Relaxed structures: P63mc CdS(10-10) on Cmcm SnSe(010)

3 cells of CdS(10-10) on 5 of SnSe(010), with [1-210] along [100]; the film is strained by +4.2% and +2.5% in the plane and −3.7% along its normal. The learned potential PET-MAD placed the film on the substrate, for up to three pairs of terminations. DFT then relaxed up to 6 Å on each side of the interface, with the rest of the substrate held and the rest of the film rigid, and the same atoms of each slab alone.

The interface (36 Cd, 36 S, 40 Se and 40 Sn atoms), relaxed in r2SCAN+rVV10:
152
Lattice="0 4.2553 0 -21.142 0 0 0 0 56" pbc="T T F"
Sn -20.221 4.089 7.101
Sn -15.993 4.089 7.101
Sn -11.764 4.089 7.101
Sn -7.536 4.089 7.101
Sn -3.308 4.089 7.101
Se -17.95 2.057 7.348
Se -13.722 2.057 7.348
Se -9.493 2.057 7.348
Se -5.265 2.057 7.348
Se -1.036 2.057 7.348
Se -20.069 4.179 9.802
Se -15.841 4.179 9.802
Se -11.612 4.179 9.802
Se -7.384 4.179 9.802
Se -3.156 4.179 9.802
Sn -18.123 1.94 10.05
Sn -13.894 1.94 10.05
Sn -9.666 1.94 10.05
Sn -5.438 1.94 10.05
Sn -1.209 1.94 10.05
Sn -20.085 2.128 13.038
Sn -15.857 2.128 13.038
Sn -11.628 2.128 13.038
Sn -7.4 2.128 13.038
Sn -3.171 2.128 13.038
Se -17.971 0 13.284
Se -13.742 0 13.284
Se -9.514 0 13.284
Se -5.286 0 13.284
Se -1.057 0 13.284
Se -20.085 2.128 15.744
Se -15.857 2.128 15.744
Se -11.628 2.128 15.744
Se -7.4 2.128 15.744
Se -3.171 2.128 15.744
Sn -17.971 0 15.99
Sn -13.742 0 15.99
Sn -9.514 0 15.99
Sn -5.286 0 15.99
Sn -1.057 0 15.99
Sn -20.085 0 18.907
Sn -15.857 0 18.907
Sn -11.628 0 18.907
Sn -7.4 0 18.907
Sn -3.171 0 18.907
Se -17.971 2.128 19.153
Se -13.742 2.128 19.153
Se -9.514 2.128 19.153
Se -5.286 2.128 19.153
Se -1.057 2.128 19.153
Se -20.085 0 21.613
Se -15.857 0 21.613
Se -11.628 0 21.613
Se -7.4 0 21.613
Se -3.171 0 21.613
Sn -17.971 2.128 21.859
Sn -13.742 2.128 21.859
Sn -9.514 2.128 21.859
Sn -5.286 2.128 21.859
Sn -1.057 2.128 21.859
Sn -19.703 2.101 24.781
Sn -6.995 2.1 24.752
Sn -2.886 2.098 24.832
Se -17.829 4.235 24.848
Sn -11.417 2.096 24.902
Se -5.131 4.234 24.907
Sn -15.547 2.099 25.127
Se -9.46 4.233 25.129
Se -0.953 4.234 25.163
Se -13.631 4.234 25.427
Se -7.187 2.106 27.488
Se -3.022 2.104 27.55
Se -20.013 2.105 27.589
Se -11.408 2.103 27.631
Sn -17.802 4.23 27.736
Sn -8.971 4.234 27.714
Sn -4.881 4.23 27.798
Sn -0.678 4.231 27.771
Se -15.865 2.106 27.874
Sn -13.168 4.229 28.149
Cd -15.494 4.202 30.545
S -18.019 4.213 30.555
S -11.306 4.21 30.634
S -4.045 4.214 30.568
Cd -1.528 4.215 30.568
Cd -8.819 4.213 30.705
Cd -18.998 2.085 31.512
S -7.608 2.086 31.464
S -0.458 2.088 31.508
S -14.599 2.076 31.572
Cd -4.979 2.086 31.574
Cd -12.033 2.083 31.724
Cd -15.58 2.084 33.941
Cd -8.453 2.084 33.901
Cd -1.432 2.084 33.894
S -18.143 2.078 33.951
S -4.023 2.078 33.959
S -11.02 2.078 34.053
Cd -19.049 4.204 35.027
S -14.592 4.212 34.989
Cd -12.001 4.204 35.027
S -7.545 4.212 34.989
Cd -4.954 4.204 35.027
S -0.498 4.212 34.989
S -18.113 4.212 37.402
Cd -15.525 4.203 37.363
S -11.066 4.212 37.402
Cd -8.478 4.203 37.363
S -4.018 4.212 37.402
Cd -1.431 4.203 37.363
S -14.592 2.084 38.45
S -7.545 2.084 38.45
S -0.498 2.084 38.45
Cd -19.049 2.076 38.488
Cd -12.001 2.076 38.488
Cd -4.954 2.076 38.488
Cd -15.525 2.075 40.824
Cd -8.478 2.075 40.824
Cd -1.431 2.075 40.824
S -18.113 2.084 40.863
S -11.066 2.084 40.863
S -4.018 2.084 40.863
Cd -19.049 4.204 41.949
S -14.592 4.212 41.911
Cd -12.001 4.204 41.949
S -7.545 4.212 41.911
Cd -4.954 4.204 41.949
S -0.498 4.212 41.911
S -18.113 4.212 44.324
Cd -15.525 4.203 44.285
S -11.066 4.212 44.324
Cd -8.478 4.203 44.285
S -4.018 4.212 44.324
Cd -1.431 4.203 44.285
Cd -19.086 2.083 45.346
Cd -12.039 2.083 45.346
Cd -4.992 2.083 45.346
S -14.617 2.078 45.368
S -7.57 2.078 45.368
S -0.522 2.078 45.368
S -18.198 2.084 47.773
Cd -15.543 2.081 47.806
S -11.151 2.084 47.773
Cd -8.496 2.081 47.806
S -4.103 2.084 47.773
Cd -1.449 2.081 47.806
Cd -19.481 4.211 48.269
Cd -12.434 4.211 48.269
Cd -5.386 4.211 48.269
S -14.772 4.209 48.909
S -7.725 4.209 48.909
S -0.677 4.209 48.909

The strained slab of P63mc CdS(10-10) alone (36 Cd and 36 S atoms), relaxed in r2SCAN+rVV10:
72
Lattice="0 4.2553 0 -21.142 0 0 0 0 32" pbc="T T F"
S -18.269 4.204 6.749
S -11.223 4.204 6.752
S -4.176 4.204 6.752
Cd -15.929 4.207 7.388
Cd -8.883 4.207 7.388
Cd -1.837 4.206 7.389
Cd -19.043 2.077 7.849
Cd -11.997 2.077 7.849
Cd -4.95 2.076 7.85
S -14.652 2.08 7.882
S -7.604 2.079 7.882
S -0.556 2.079 7.882
S -18.118 2.074 10.289
Cd -15.54 2.079 10.308
S -11.072 2.074 10.289
Cd -8.494 2.079 10.308
S -4.024 2.074 10.289
Cd -1.446 2.079 10.308
S -14.569 4.207 11.331
S -7.522 4.207 11.331
S -0.475 4.207 11.331
Cd -19.026 4.199 11.369
Cd -11.979 4.199 11.369
Cd -4.931 4.199 11.369
S -18.09 4.208 13.744
Cd -15.503 4.199 13.705
S -11.043 4.208 13.744
Cd -8.455 4.199 13.705
S -3.995 4.208 13.744
Cd -1.408 4.199 13.705
Cd -19.026 2.072 14.83
S -14.569 2.08 14.792
Cd -11.979 2.072 14.83
S -7.522 2.08 14.792
Cd -4.931 2.072 14.83
S -0.475 2.08 14.792
S -18.09 2.08 17.205
Cd -15.503 2.071 17.166
S -11.043 2.08 17.205
Cd -8.455 2.071 17.166
S -3.995 2.08 17.205
Cd -1.408 2.071 17.166
Cd -19.026 4.199 18.291
S -14.569 4.207 18.253
Cd -11.979 4.199 18.291
S -7.522 4.207 18.253
Cd -4.931 4.199 18.291
S -0.475 4.207 18.253
Cd -15.503 4.199 20.627
Cd -8.455 4.199 20.627
Cd -1.408 4.199 20.627
S -18.09 4.208 20.666
S -11.043 4.208 20.666
S -3.995 4.208 20.666
Cd -19.063 2.079 21.688
S -14.594 2.074 21.711
Cd -12.016 2.079 21.688
S -7.547 2.074 21.711
Cd -4.969 2.079 21.688
S -0.499 2.074 21.711
S -18.175 2.08 24.115
Cd -15.52 2.077 24.148
S -11.128 2.08 24.115
Cd -8.473 2.077 24.148
S -4.081 2.08 24.115
Cd -1.426 2.077 24.148
Cd -19.458 4.207 24.611
Cd -12.411 4.207 24.611
Cd -5.363 4.207 24.611
S -14.749 4.205 25.251
S -7.702 4.205 25.251
S -0.655 4.205 25.251
